Relaxed point defects in Sc4HfN5 (Immm)

Each is one defect in a periodic cell, named by the atoms that it adds and removes. Nearby atoms may have rearranged, and its site needn't be the most stable one. Unless it was free, the lattice is the bulk crystal's, which may come from another functional.

One interstitial H atom (HHf7N35Sc28), relaxed in PBEsol with the lattice free:
71
Lattice="-3.1685 -8.9303 0.0132 -4.7547 2.2216 7.9081 -4.7546 2.2449 -7.9146" pbc="T T T"
N -6.344 -2.211 -6.351
Sc -6.329 -4.434 -6.301
Sc -6.343 0.028 -6.278
Sc -7.819 -6.644 -4.779
N -7.921 -4.45 -4.743
Sc -7.932 -2.222 -4.737
Sc -4.754 -2.225 -4.732
N -4.764 0.027 -4.733
H -6.344 1.656 -4.01
N -6.336 -6.686 -3.159
Sc -6.335 -4.45 -3.171
Sc -9.515 -4.42 -3.185
N -9.514 -2.225 -3.166
N -6.343 -2.233 -3.154
N -3.176 -2.221 -3.158
Sc -3.175 0.013 -3.181
Sc -6.344 -0.105 -3.129
N -6.344 2.26 -3.145
Sc -7.896 -6.692 -1.588
Sc -4.752 -6.685 -1.607
N -11.097 -4.463 -1.557
N -7.929 -4.469 -1.558
Sc -7.937 -2.237 -1.597
Sc -4.748 -2.24 -1.599
N -7.93 0.004 -1.554
N -4.761 0.002 -1.552
N -1.59 0.007 -1.552
Sc -7.963 2.233 -1.6
N -4.755 -4.459 -1.545
Hf -3.176 -8.918 0.006
N -6.344 -6.695 0.005
N -3.17 -6.693 0.008
Hf -9.514 -4.459 -0.004
Hf -6.343 -4.456 0.008
Hf -3.171 -4.459 0.009
N -9.514 -2.226 -0.001
N -6.344 -2.229 0.007
N -3.174 -2.223 0.008
Hf -9.516 0.005 0.002
Hf -6.346 -0.001 0.005
Hf -3.17 0.004 -0.005
N -9.515 2.243 -0.005
N -6.348 2.236 -0.017
Sc -7.942 -6.679 1.617
Sc -4.76 -6.692 1.619
N -11.086 -4.456 1.555
N -7.927 -4.461 1.555
N -4.756 -4.459 1.562
Sc -7.927 -2.23 1.618
Sc -4.765 -2.236 1.617
N -7.936 0.009 1.555
N -4.772 0.011 1.552
N -1.589 0.011 1.564
Sc -7.926 2.235 1.61
Sc -3.284 0.037 3.123
N -6.351 -6.696 3.169
Sc -9.494 -4.457 3.183
Sc -6.344 -4.459 3.182
N -9.508 -2.227 3.167
N -6.345 -2.229 3.167
N -3.17 -2.214 3.184
Sc -6.365 0.003 3.181
N -6.348 2.238 3.156
Sc -7.937 -6.691 4.741
Sc -7.926 -2.233 4.734
Sc -4.76 -2.237 4.733
N -4.769 0.005 4.744
N -7.926 -4.464 4.753
Sc -6.346 -4.466 6.301
Sc -6.349 -0.005 6.297
N -6.345 -2.234 6.363
